Be4ZnS5 (I-4m2)

Be4ZnS5 was built from Be4CdTe5 (I-4m2; itself a constructed crystal) by replacing Cd by Zn, then replacing Te by S.

The geometry is from HSE06 (VASP, 450 eV cutoff) under symmetry constraints. Values from r2SCAN (VASP) and the machine-learned potential PET-OMat-S+D3(BJ) follow a separate relaxation.

Computing times, on virtual CPUs of a shared AMD EPYC server
Method | k-points | One run
HSE06 (VASP) | 4×4×4 | 5.4 min on 12 CPUs
r2SCAN (VASP) | 8×8×8 | 3.7 min on 4 CPUs
mBEEF (VASP) | 8×8×8 | 5.8 min on 2 CPUs
mBJ (VASP) | 8×8×8 | 4.6 min on 1 CPU
SCAN0 (VASP) | 4×4×4 | 3.6 min on 16 CPUs
PET-OMat-S+D3(BJ) | n/a | under 1 s on 1 CPU
One run is the wall time to compute the 10-atom cell from scratch, at fixed geometry with those k-points, plus any analysis of its bands, orbitals and charges, which differs between methods. Semilocal runs correct the energies, forces and stresses of HSE06 (VASP) for a coarse k-mesh, and a single run's time leaves them out.

The formation energy's elemental references include the S8 molecule. The HSE06 k-mesh is coarse, which can put its gap about 0.05 eV off.

The crystal is tetragonal (I-4m2). Its primitive cell in fractional coordinates:
a, b, c = 3.496, 3.496, 12.766 Å; α, β, γ = 97.87°, 82.13°, 90°
Be 0.2023 0.7977 0.5953
Be 0.7977 0.2023 0.4047
Be 0.3931 0.6069 0.2137
Be 0.6069 0.3931 0.7863
Zn 0 0 0
S 0.25 0.25 0.5
S 0.0599 0.4401 0.8803
S 0.4401 0.0599 0.1197
S 0.6547 0.8453 0.6907
S 0.8453 0.6547 0.3093

Be has 4 S at 2.11 to 2.12 Å; Zn has 4 S at 2.30 Å.

Property | HSE06 | r2SCAN | PET-OMat-S+D3(BJ)
Band gap (eV) | 3.96 | 3.45 | n/a
Formation energy (eV/atom) | −1.107 | −1.158 | −1.081
Volume per atom (Å³) | 15.30 | 15.43 | 14.97
Bulk modulus (GPa) | n/a | n/a | 95
Harmonic-mean hole mass (m_e) | 0.52 | 0.55 | n/a

In HSE06 the gap is indirect; the valence edge is mainly S p; the conduction edge is mainly Be p and S s. SCAN0 typically makes a semiconductor's gap 0.7 eV too wide. The hybrid SCAN0 in the program VASP disagrees on the band gap, giving 4.95 eV.

At 0 K, PET-OMat-S+D3(BJ) finds no imaginary vibration in a supercell of 40 atoms.